Relaxed structures from a DFT study of P on Al's site at the 1/2⟨110⟩ edge dislocation in Al (Fm-3m)

They can include metastable forms and reference structures, such as a clean host or a free molecule. Learned potentials proposed many of the starting structures, and made any amorphous part.

The defect in the dipole's cell (Al743P), relaxed in PBEsol with the first 496 atoms held:
744
Lattice="44.2214 0 0 0.0733 27.8419 2.4589 0 0 9.8355" pbc="T T T"
Al 5.705 1.381 0.748
Al 17.616 1.38 0.744
Al 8.663 1.494 0.717
Al 11.652 1.538 0.703
Al 14.649 1.497 0.713
Al 44.054 1.094 0.795
Al 2.763 1.239 0.775
Al 20.571 1.227 0.774
Al 29.549 7.71 0.784
Al 32.38 7.662 0.786
Al 35.214 7.672 0.785
Al 38.047 7.735 0.78
Al 26.724 7.805 0.781
Al 40.875 7.838 0.775
Al 23.913 7.932 0.781
Al 43.688 7.966 0.775
Al 2.254 8.104 0.787
Al 21.132 8.079 0.795
Al 18.395 8.247 0.841
Al 4.997 8.258 0.827
Al 7.69 8.405 0.917
Al 15.707 8.394 0.939
Al 10.361 8.413 1.019
Al 13.035 8.398 1.031
Al 7.086 3.719 1.524
Al 16.238 3.718 1.517
Al 10.112 3.793 1.476
Al 13.195 3.79 1.47
Al 39.597 3.172 1.621
Al 25.085 3.265 1.61
Al 42.499 3.298 1.605
Al 1.188 3.435 1.587
Al 22.164 3.411 1.589
Al 4.118 3.578 1.564
Al 19.221 3.568 1.561
Al 30.992 10.008 1.591
Al 33.796 9.988 1.591
Al 36.602 10.023 1.591
Al 28.193 10.083 1.593
Al 39.405 10.11 1.591
Al 25.406 10.202 1.598
Al 42.198 10.234 1.595
Al 0.751 10.38 1.605
Al 22.637 10.352 1.61
Al 3.505 10.539 1.625
Al 19.889 10.521 1.634
Al 0.529 17.454 1.637
Al 3.306 17.599 1.646
Al 20.097 17.596 1.641
Al 6.101 17.719 1.649
Al 17.312 17.719 1.646
Al 8.904 17.8 1.65
Al 11.71 17.828 1.65
Al 14.514 17.8 1.649
Al 6.241 10.697 1.658
Al 17.155 10.689 1.668
Al 8.977 10.79 1.696
Al 11.7 10.8 1.716
Al 14.421 10.78 1.704
Al 11.655 6.036 2.095
Al 8.524 6.027 2.199
Al 14.783 6.018 2.173
Al 5.454 5.922 2.335
Al 17.883 5.912 2.322
Al 29.497 5.393 2.436
Al 35.23 5.352 2.439
Al 38.097 5.42 2.431
Al 26.625 5.492 2.425
Al 40.967 5.527 2.42
Al 23.745 5.62 2.411
Al 43.842 5.652 2.407
Al 2.512 5.784 2.388
Al 20.845 5.761 2.386
Al 40.745 12.508 2.413
Al 24.095 12.63 2.425
Al 43.51 12.657 2.426
Al 2.047 12.819 2.445
Al 21.346 12.799 2.448
Al 1.468 26.739 2.443
Al 4.394 26.88 2.424
Al 19.069 26.879 2.423
Al 7.321 27.003 2.404
Al 16.133 27.007 2.401
Al 4.802 12.976 2.467
Al 18.598 12.964 2.473
Al 7.563 13.094 2.491
Al 10.326 13.146 2.512
Al 13.083 13.143 2.515
Al 15.841 13.085 2.497
Al 1.818 19.867 2.466
Al 4.633 19.992 2.464
Al 18.784 19.995 2.46
Al 7.463 20.091 2.46
Al 10.297 20.148 2.455
Al 13.13 20.15 2.454
Al 15.961 20.096 2.456
Al 22.045 1.147 3.245
Al 1.297 1.166 3.244
Al 4.233 1.311 3.221
Al 19.095 1.305 3.219
Al 7.181 1.444 3.191
Al 16.135 1.446 3.186
Al 10.153 1.526 3.166
Al 13.155 1.528 3.164
Al 30.964 7.679 3.245
Al 33.797 7.66 3.245
Al 36.631 7.697 3.241
Al 28.135 7.753 3.241
Al 39.463 7.782 3.236
Al 25.316 7.866 3.239
Al 42.284 7.9 3.233
Al 0.865 8.034 3.237
Al 22.517 8.003 3.244
Al 42.077 14.936 3.246
Al 42.591 1.023 3.263
Al 3.632 8.179 3.261
Al 19.757 8.16 3.271
Al 6.349 8.34 3.325
Al 17.047 8.333 3.343
Al 0.611 15.098 3.266
Al 22.78 15.08 3.26
Al 20.027 15.244 3.281
Al 3.373 15.255 3.282
Al 6.145 15.385 3.292
Al 17.263 15.379 3.293
Al 8.927 15.467 3.3
Al 11.709 15.494 3.305
Al 14.488 15.464 3.302
Al 0.233 22.114 3.297
Al 3.112 22.243 3.283
Al 20.329 22.245 3.282
Al 5.983 22.359 3.272
Al 8.851 22.444 3.263
Al 14.583 22.448 3.261
Al 17.453 22.364 3.269
Al 11.717 22.477 3.258
Al 9.027 8.428 3.433
Al 11.697 8.394 3.499
Al 14.37 8.41 3.452
Al 11.652 3.796 3.923
Al 2.65 3.506 4.036
Al 20.697 3.488 4.035
Al 17.735 3.647 4
Al 5.596 3.651 4.005
Al 8.59 3.769 3.958
Al 14.726 3.768 3.95
Al 32.394 9.991 4.05
Al 35.199 9.999 4.049
Al 38.005 10.061 4.05
Al 41.047 3.233 4.072
Al 23.627 3.337 4.059
Al 43.952 3.366 4.055
Al 29.592 10.04 4.051
Al 26.798 10.138 4.054
Al 40.803 10.168 4.051
Al 24.019 10.274 4.062
Al 43.587 10.305 4.057
Al 21.261 10.434 4.079
Al 2.13 10.458 4.072
Al 4.874 10.62 4.099
Al 18.521 10.609 4.109
Al 15.787 10.747 4.146
Al 7.609 10.757 4.136
Al 43.371 17.377 4.088
Al 1.915 17.529 4.102
Al 21.483 17.522 4.095
Al 4.702 17.663 4.107
Al 18.706 17.662 4.103
Al 7.502 17.765 4.108
Al 10.307 17.821 4.109
Al 13.113 17.821 4.108
Al 15.914 17.766 4.107
Al 1.567 24.467 4.101
Al 4.472 24.598 4.084
Al 18.979 24.6 4.082
Al 7.372 24.71 4.068
Al 16.072 24.715 4.065
Al 10.271 24.779 4.057
Al 13.17 24.782 4.056
Al 10.341 10.801 4.169
Al 13.059 10.794 4.173
Al 10.096 6.039 4.586
Al 13.213 6.032 4.57
Al 6.968 5.985 4.738
Al 16.353 5.978 4.715
Al 19.376 5.836 4.822
Al 3.973 5.853 4.828
Al 11.724 27.094 4.846
Al 28.062 5.438 4.89
Al 36.663 5.38 4.894
Al 39.532 5.47 4.885
Al 25.187 5.554 4.878
Al 42.403 5.588 4.873
Al 1.063 5.718 4.858
Al 22.299 5.689 4.859
Al 39.358 12.445 4.867
Al 25.473 12.552 4.875
Al 42.129 12.58 4.878
Al 0.669 12.738 4.894
Al 22.72 12.714 4.894
Al 3.424 12.899 4.914
Al 19.973 12.884 4.919
Al 6.181 13.042 4.938
Al 17.221 13.032 4.944
Al 0.419 19.799 4.922
Al 3.223 19.931 4.925
Al 20.191 19.933 4.919
Al 6.047 20.046 4.921
Al 17.374 20.05 4.917
Al 8.88 20.126 4.916
Al 14.546 20.129 4.914
Al 11.713 20.156 4.913
Al 44.226 26.667 4.911
Al 2.931 26.811 4.892
Al 20.538 26.804 4.893
Al 5.857 26.946 4.872
Al 17.601 26.947 4.871
Al 8.787 27.05 4.854
Al 14.664 27.054 4.852
Al 8.945 13.128 4.961
Al 14.462 13.121 4.967
Al 11.705 13.151 4.976
Al 8.663 1.494 5.635
Al 11.652 1.538 5.621
Al 14.649 1.497 5.631
Al 44.054 1.094 5.713
Al 2.763 1.239 5.692
Al 20.571 1.227 5.692
Al 5.705 1.381 5.666
Al 17.616 1.38 5.662
Al 29.549 7.71 5.702
Al 32.38 7.662 5.704
Al 35.214 7.672 5.702
Al 38.047 7.735 5.698
Al 26.724 7.805 5.698
Al 40.875 7.838 5.693
Al 23.913 7.932 5.698
Al 43.688 7.966 5.693
Al 2.254 8.104 5.704
Al 21.132 8.079 5.712
Al 4.997 8.258 5.745
Al 43.454 15.017 5.716
Al 1.99 15.178 5.734
Al 21.405 15.164 5.73
Al 4.758 15.325 5.746
Al 18.647 15.317 5.747
Al 1.674 22.179 5.749
Al 4.548 22.304 5.736
Al 18.89 22.308 5.734
Al 7.418 22.407 5.726
Al 16.018 22.412 5.723
Al 10.284 22.468 5.719
Al 13.15 22.47 5.718
Al 18.395 8.247 5.759
Al 7.69 8.405 5.835
Al 7.536 15.433 5.756
Al 15.876 15.428 5.757
Al 10.318 15.488 5.762
Al 13.099 15.486 5.763
Al 10.361 8.413 5.937
Al 13.035 8.397 5.948
Al 15.707 8.394 5.856
Al 7.086 3.719 6.442
Al 16.238 3.718 6.435
Al 10.112 3.792 6.393
Al 13.195 3.789 6.388
Al 39.597 3.172 6.539
Al 25.085 3.265 6.528
Al 42.499 3.298 6.522
Al 1.188 3.435 6.505
Al 22.164 3.411 6.507
Al 4.118 3.578 6.481
Al 19.221 3.568 6.479
Al 30.992 10.008 6.509
Al 33.796 9.988 6.508
Al 36.602 10.023 6.508
Al 28.193 10.083 6.511
Al 39.405 10.11 6.509
Al 25.406 10.202 6.516
Al 42.198 10.234 6.512
Al 0.751 10.38 6.522
Al 22.637 10.352 6.528
Al 3.505 10.539 6.543
Al 20.435 24.532 6.55
Al 5.922 24.658 6.534
Al 17.525 24.662 6.532
Al 8.822 24.752 6.52
Al 11.72 24.79 6.514
Al 14.621 24.756 6.518
Al 19.889 10.521 6.552
Al 6.241 10.697 6.576
Al 17.155 10.689 6.586
Al 8.977 10.79 6.614
Al 11.7 10.8 6.634
Al 14.421 10.78 6.622
Al 0.529 17.454 6.555
Al 3.306 17.599 6.564
Al 20.097 17.596 6.559
Al 6.101 17.719 6.567
Al 17.312 17.719 6.564
Al 8.904 17.8 6.567
Al 11.71 17.828 6.567
Al 14.514 17.8 6.566
Al 0.112 24.398 6.568
Al 3.02 24.534 6.551
Al 11.655 6.036 7.013
Al 8.525 6.027 7.116
Al 14.782 6.018 7.09
Al 17.883 5.912 7.24
Al 38.097 5.42 7.349
Al 26.625 5.492 7.343
Al 40.967 5.527 7.338
Al 23.745 5.62 7.328
Al 43.842 5.652 7.325
Al 2.512 5.784 7.306
Al 20.845 5.761 7.304
Al 5.454 5.922 7.253
Al 40.745 12.508 7.331
Al 24.095 12.63 7.343
Al 43.51 12.657 7.344
Al 4.394 26.88 7.342
Al 19.069 26.879 7.341
Al 7.321 27.003 7.321
Al 16.133 27.007 7.319
Al 10.255 27.081 7.307
Al 13.195 27.084 7.307
Al 29.497 5.393 7.354
Al 35.23 5.352 7.356
Al 2.047 12.819 7.362
Al 21.346 12.799 7.365
Al 4.802 12.976 7.385
Al 18.598 12.964 7.391
Al 7.563 13.094 7.408
Al 10.326 13.146 7.43
Al 13.083 13.143 7.433
Al 15.841 13.085 7.415
Al 1.818 19.867 7.383
Al 4.633 19.992 7.382
Al 18.784 19.995 7.377
Al 7.463 20.091 7.377
Al 10.297 20.148 7.373
Al 13.13 20.15 7.372
Al 15.961 20.096 7.374
Al 1.468 26.739 7.361
Al 4.233 1.311 8.139
Al 19.095 1.305 8.136
Al 7.181 1.444 8.108
Al 16.135 1.446 8.104
Al 10.153 1.526 8.083
Al 13.154 1.528 8.081
Al 42.591 1.023 8.18
Al 22.045 1.147 8.163
Al 1.297 1.166 8.161
Al 30.964 7.68 8.162
Al 33.797 7.66 8.162
Al 36.631 7.697 8.159
Al 28.135 7.753 8.158
Al 39.463 7.782 8.153
Al 25.316 7.866 8.156
Al 42.284 7.9 8.15
Al 0.865 8.034 8.155
Al 22.518 8.003 8.161
Al 3.632 8.179 8.178
Al 19.757 8.159 8.188
Al 6.349 8.34 8.242
Al 42.077 14.936 8.164
Al 0.611 15.098 8.184
Al 22.78 15.08 8.178
Al 20.027 15.244 8.198
Al 3.373 15.255 8.199
Al 6.145 15.385 8.21
Al 17.263 15.379 8.211
Al 8.927 15.467 8.218
Al 11.709 15.494 8.223
Al 14.488 15.464 8.22
Al 0.233 22.114 8.215
Al 3.112 22.243 8.201
Al 20.329 22.245 8.2
Al 5.983 22.359 8.19
Al 8.851 22.444 8.18
Al 14.583 22.448 8.178
Al 17.453 22.364 8.187
Al 11.717 22.477 8.176
Al 17.047 8.334 8.26
Al 9.026 8.428 8.35
Al 11.697 8.394 8.416
Al 14.37 8.41 8.369
Al 11.652 3.796 8.841
Al 17.735 3.647 8.917
Al 5.597 3.651 8.922
Al 8.59 3.769 8.875
Al 14.726 3.768 8.867
Al 41.047 3.233 8.989
Al 23.627 3.337 8.976
Al 43.952 3.366 8.972
Al 2.649 3.506 8.953
Al 20.697 3.488 8.953
Al 29.592 10.04 8.968
Al 32.394 9.991 8.967
Al 35.199 9.999 8.967
Al 26.798 10.138 8.971
Al 38.005 10.061 8.967
Al 40.803 10.168 8.969
Al 24.019 10.274 8.979
Al 43.587 10.305 8.975
Al 21.261 10.434 8.996
Al 2.13 10.458 8.99
Al 4.874 10.62 9.017
Al 18.522 10.609 9.026
Al 43.371 17.377 9.005
Al 1.915 17.529 9.019
Al 21.483 17.522 9.012
Al 4.702 17.663 9.024
Al 18.706 17.662 9.021
Al 7.502 17.765 9.025
Al 10.307 17.821 9.026
Al 13.113 17.821 9.025
Al 15.914 17.766 9.024
Al 1.567 24.467 9.018
Al 4.472 24.598 9.001
Al 18.979 24.6 8.999
Al 7.372 24.71 8.985
Al 16.072 24.715 8.983
Al 10.271 24.779 8.975
Al 13.17 24.782 8.974
Al 15.787 10.747 9.063
Al 7.609 10.757 9.053
Al 10.341 10.801 9.086
Al 13.059 10.794 9.09
Al 10.095 6.039 9.503
Al 13.213 6.032 9.488
Al 16.352 5.978 9.631
Al 19.376 5.836 9.739
Al 3.973 5.853 9.745
Al 6.968 5.985 9.654
Al 28.062 5.438 9.807
Al 36.663 5.38 9.811
Al 39.532 5.47 9.802
Al 25.187 5.554 9.795
Al 42.403 5.588 9.79
Al 1.063 5.718 9.775
Al 22.299 5.689 9.777
Al 39.358 12.445 9.784
Al 25.473 12.552 9.792
Al 42.129 12.58 9.795
Al 0.669 12.738 9.811
Al 22.72 12.714 9.812
Al 3.424 12.899 9.832
Al 19.973 12.884 9.837
Al 0.419 19.799 9.839
Al 3.223 19.932 9.842
Al 20.191 19.933 9.836
Al 6.047 20.046 9.838
Al 17.374 20.05 9.834
Al 8.88 20.126 9.833
Al 14.546 20.129 9.831
Al 11.713 20.156 9.83
Al 44.226 26.667 9.828
Al 2.931 26.811 9.81
Al 20.538 26.804 9.81
Al 5.857 26.946 9.79
Al 17.601 26.948 9.788
Al 8.787 27.05 9.771
Al 11.724 27.094 9.764
Al 14.664 27.054 9.77
Al 6.181 13.042 9.855
Al 17.221 13.032 9.861
Al 8.945 13.128 9.878
Al 14.462 13.122 9.884
Al 11.705 13.151 9.893
Al 43.454 15.017 10.633
Al 21.405 15.164 10.648
Al 7.418 22.407 10.643
Al 16.018 22.412 10.64
Al 10.284 22.468 10.636
Al 13.15 22.47 10.635
Al 1.99 15.178 10.651
Al 4.758 15.325 10.664
Al 18.647 15.317 10.664
Al 7.536 15.433 10.673
Al 15.876 15.428 10.674
Al 10.318 15.488 10.68
Al 13.099 15.486 10.681
Al 1.674 22.179 10.666
Al 4.548 22.304 10.654
Al 18.89 22.308 10.651
Al 17.525 24.662 11.449
Al 8.822 24.751 11.437
Al 11.72 24.79 11.431
Al 14.621 24.756 11.435
Al 0.112 24.398 11.485
Al 3.02 24.534 11.468
Al 20.435 24.532 11.468
Al 5.922 24.658 11.452
Al 10.255 27.081 12.225
Al 13.195 27.084 12.224
Al 32.335 0.683 0.828
Al 35.264 0.726 0.826
Al 29.405 0.777 0.819
Al 38.205 0.836 0.824
Al 26.458 0.922 0.811
Al 41.132 0.959 0.811
Al 23.517 1.072 0.795
Al 30.904 3.04 1.628
Al 33.795 3.017 1.63
Al 28.002 3.133 1.619
Al 36.691 3.07 1.627
Al 31.08 17.044 1.561
Al 33.777 17.029 1.552
Al 36.515 17.025 1.573
Al 28.339 17.107 1.586
Al 39.25 17.145 1.599
Al 25.608 17.273 1.612
Al 41.991 17.299 1.622
Al 22.862 17.442 1.63
Al 29.78 19.392 2.341
Al 35.104 19.367 2.298
Al 32.443 19.593 2.304
Al 32.364 5.34 2.437
Al 32.404 12.325 2.4
Al 35.187 12.329 2.401
Al 29.625 12.374 2.404
Al 37.969 12.395 2.406
Al 26.854 12.482 2.412
Al 37.777 19.43 2.384
Al 27.098 19.546 2.418
Al 40.489 19.583 2.435
Al 22.007 26.73 2.444
Al 24.367 19.717 2.45
Al 43.246 19.726 2.458
Al 21.59 19.863 2.46
Al 33.885 26.219 2.493
Al 30.9 26.25 2.484
Al 36.888 26.347 2.503
Al 27.906 26.421 2.484
Al 39.835 26.464 2.479
Al 24.95 26.574 2.462
Al 42.766 26.601 2.462
P 32.36 22.097 2.916
Al 31.036 14.681 3.206
Al 33.794 14.657 3.2
Al 36.555 14.692 3.214
Al 28.279 14.767 3.221
Al 39.321 14.79 3.229
Al 25.526 14.908 3.239
Al 30.876 0.719 3.276
Al 33.794 0.692 3.279
Al 27.938 0.84 3.269
Al 36.727 0.769 3.279
Al 39.667 0.894 3.278
Al 24.988 0.996 3.264
Al 26.115 21.962 3.329
Al 41.577 21.981 3.317
Al 23.203 22.108 3.299
Al 38.641 21.853 3.367
Al 29.065 21.791 3.462
Al 35.639 21.735 3.551
Al 32.43 17.002 4.002
Al 35.149 17.004 4.017
Al 29.706 17.054 4.032
Al 37.887 17.072 4.044
Al 32.35 3.022 4.083
Al 35.242 3.034 4.085
Al 29.456 3.078 4.08
Al 38.142 3.118 4.081
Al 26.548 3.195 4.072
Al 26.971 17.182 4.059
Al 40.621 17.22 4.071
Al 24.236 17.358 4.081
Al 30.827 23.901 4.138
Al 39.956 24.194 4.135
Al 24.817 24.311 4.116
Al 42.884 24.331 4.117
Al 21.889 24.462 4.1
Al 33.906 23.866 4.153
Al 37.015 24.07 4.178
Al 27.757 24.155 4.153
Al 31.114 19.403 4.734
Al 33.79 19.392 4.716
Al 36.458 19.355 4.812
Al 33.796 5.337 4.896
Al 30.931 5.357 4.895
Al 31.016 12.343 4.861
Al 33.793 12.321 4.859
Al 28.24 12.422 4.868
Al 36.577 12.355 4.864
Al 28.435 19.443 4.853
Al 39.136 19.506 4.873
Al 25.734 19.633 4.896
Al 41.865 19.655 4.909
Al 22.981 19.791 4.916
Al 32.391 26.181 4.934
Al 29.416 26.317 4.928
Al 35.371 26.257 4.94
Al 38.363 26.402 4.948
Al 26.426 26.498 4.93
Al 41.299 26.53 4.927
Al 23.479 26.652 4.911
Al 32.336 0.716 5.725
Al 35.262 0.732 5.74
Al 29.407 0.781 5.734
Al 38.202 0.833 5.738
Al 26.46 0.92 5.726
Al 41.132 0.958 5.729
Al 23.516 1.071 5.714
Al 29.661 14.718 5.674
Al 32.414 14.67 5.661
Al 35.17 14.668 5.665
Al 37.938 14.732 5.681
Al 26.901 14.83 5.689
Al 40.697 14.861 5.697
Al 24.154 14.994 5.71
Al 21.762 22.177 5.748
Al 27.573 21.878 5.833
Al 40.123 21.918 5.793
Al 24.651 22.037 5.768
Al 43.024 22.045 5.763
Al 37.169 21.788 5.894
Al 30.705 21.755 6.011
Al 33.993 21.734 6.066
Al 30.903 3.041 6.545
Al 33.797 3.018 6.548
Al 28.003 3.134 6.535
Al 36.691 3.071 6.542
Al 31.075 17.037 6.471
Al 33.784 17.013 6.464
Al 36.518 17.015 6.493
Al 28.337 17.098 6.508
Al 39.252 17.143 6.519
Al 25.605 17.271 6.532
Al 41.993 17.3 6.54
Al 22.862 17.443 6.549
Al 35.507 24.01 6.614
Al 29.254 24.071 6.597
Al 38.495 24.133 6.615
Al 26.278 24.237 6.594
Al 41.425 24.264 6.581
Al 23.349 24.389 6.566
Al 32.366 23.937 6.653
Al 35.111 19.345 7.218
Al 32.445 19.447 7.168
Al 32.404 12.323 7.32
Al 35.186 12.331 7.319
Al 29.626 12.377 7.322
Al 37.969 12.394 7.324
Al 26.854 12.481 7.33
Al 29.781 19.384 7.263
Al 37.785 19.426 7.304
Al 27.095 19.543 7.336
Al 32.365 5.336 7.355
Al 40.49 19.585 7.355
Al 24.366 19.717 7.369
Al 43.246 19.726 7.378
Al 21.591 19.864 7.378
Al 33.894 26.235 7.388
Al 30.893 26.267 7.383
Al 36.875 26.339 7.406
Al 27.915 26.416 7.392
Al 39.834 26.466 7.398
Al 24.951 26.575 7.381
Al 42.765 26.6 7.379
Al 22.006 26.73 7.361
Al 31.038 14.685 8.123
Al 33.793 14.659 8.118
Al 36.555 14.691 8.134
Al 28.28 14.765 8.142
Al 39.32 14.792 8.148
Al 30.87 0.732 8.201
Al 33.8 0.704 8.206
Al 27.931 0.848 8.192
Al 36.736 0.779 8.204
Al 39.666 0.893 8.194
Al 24.989 0.994 8.18
Al 25.526 14.91 8.159
Al 41.577 21.982 8.235
Al 23.204 22.109 8.216
Al 29.08 21.812 8.318
Al 38.649 21.856 8.291
Al 26.11 21.965 8.25
Al 35.632 21.756 8.382
Al 32.363 21.782 8.579
Al 32.431 17.023 8.918
Al 35.148 17.001 8.939
Al 32.35 3.015 9.009
Al 35.243 3.037 9.007
Al 29.454 3.081 9.001
Al 38.146 3.121 9
Al 26.544 3.198 8.991
Al 29.708 17.051 8.952
Al 37.885 17.075 8.966
Al 26.974 17.187 8.98
Al 40.62 17.222 8.989
Al 24.237 17.359 8.999
Al 24.813 24.313 9.039
Al 42.883 24.332 9.034
Al 21.89 24.463 9.018
Al 30.75 24.005 9.065
Al 34.003 23.983 9.078
Al 36.997 24.073 9.08
Al 27.772 24.157 9.059
Al 39.962 24.196 9.057
Al 31.123 19.4 9.681
Al 33.771 19.405 9.652
Al 36.438 19.378 9.715
Al 33.797 5.337 9.815
Al 30.933 5.356 9.814
Al 31.015 12.343 9.778
Al 33.794 12.32 9.777
Al 28.24 12.422 9.786
Al 36.577 12.356 9.782
Al 28.449 19.466 9.756
Al 39.126 19.509 9.792
Al 25.74 19.636 9.816
Al 41.861 19.657 9.827
Al 22.985 19.794 9.834
Al 32.392 26.291 9.803
Al 26.429 26.495 9.846
Al 41.301 26.531 9.847
Al 23.478 26.652 9.829
Al 35.398 26.299 9.873
Al 29.395 26.35 9.86
Al 38.361 26.4 9.862
Al 29.66 14.722 10.593
Al 32.415 14.67 10.575
Al 35.17 14.672 10.585
Al 37.938 14.735 10.599
Al 26.902 14.832 10.608
Al 40.697 14.862 10.615
Al 24.153 14.994 10.627
Al 27.572 21.884 10.736
Al 40.124 21.919 10.715
Al 24.649 22.038 10.69
Al 43.024 22.045 10.68
Al 21.761 22.178 10.665
Al 37.16 21.796 10.794
Al 30.569 21.79 10.872
Al 34.159 21.787 10.916
Al 32.371 24.069 11.358
Al 29.243 24.094 11.545
Al 38.487 24.13 11.526
Al 26.286 24.235 11.506
Al 41.428 24.265 11.504
Al 23.348 24.389 11.486
Al 35.528 24.046 11.572
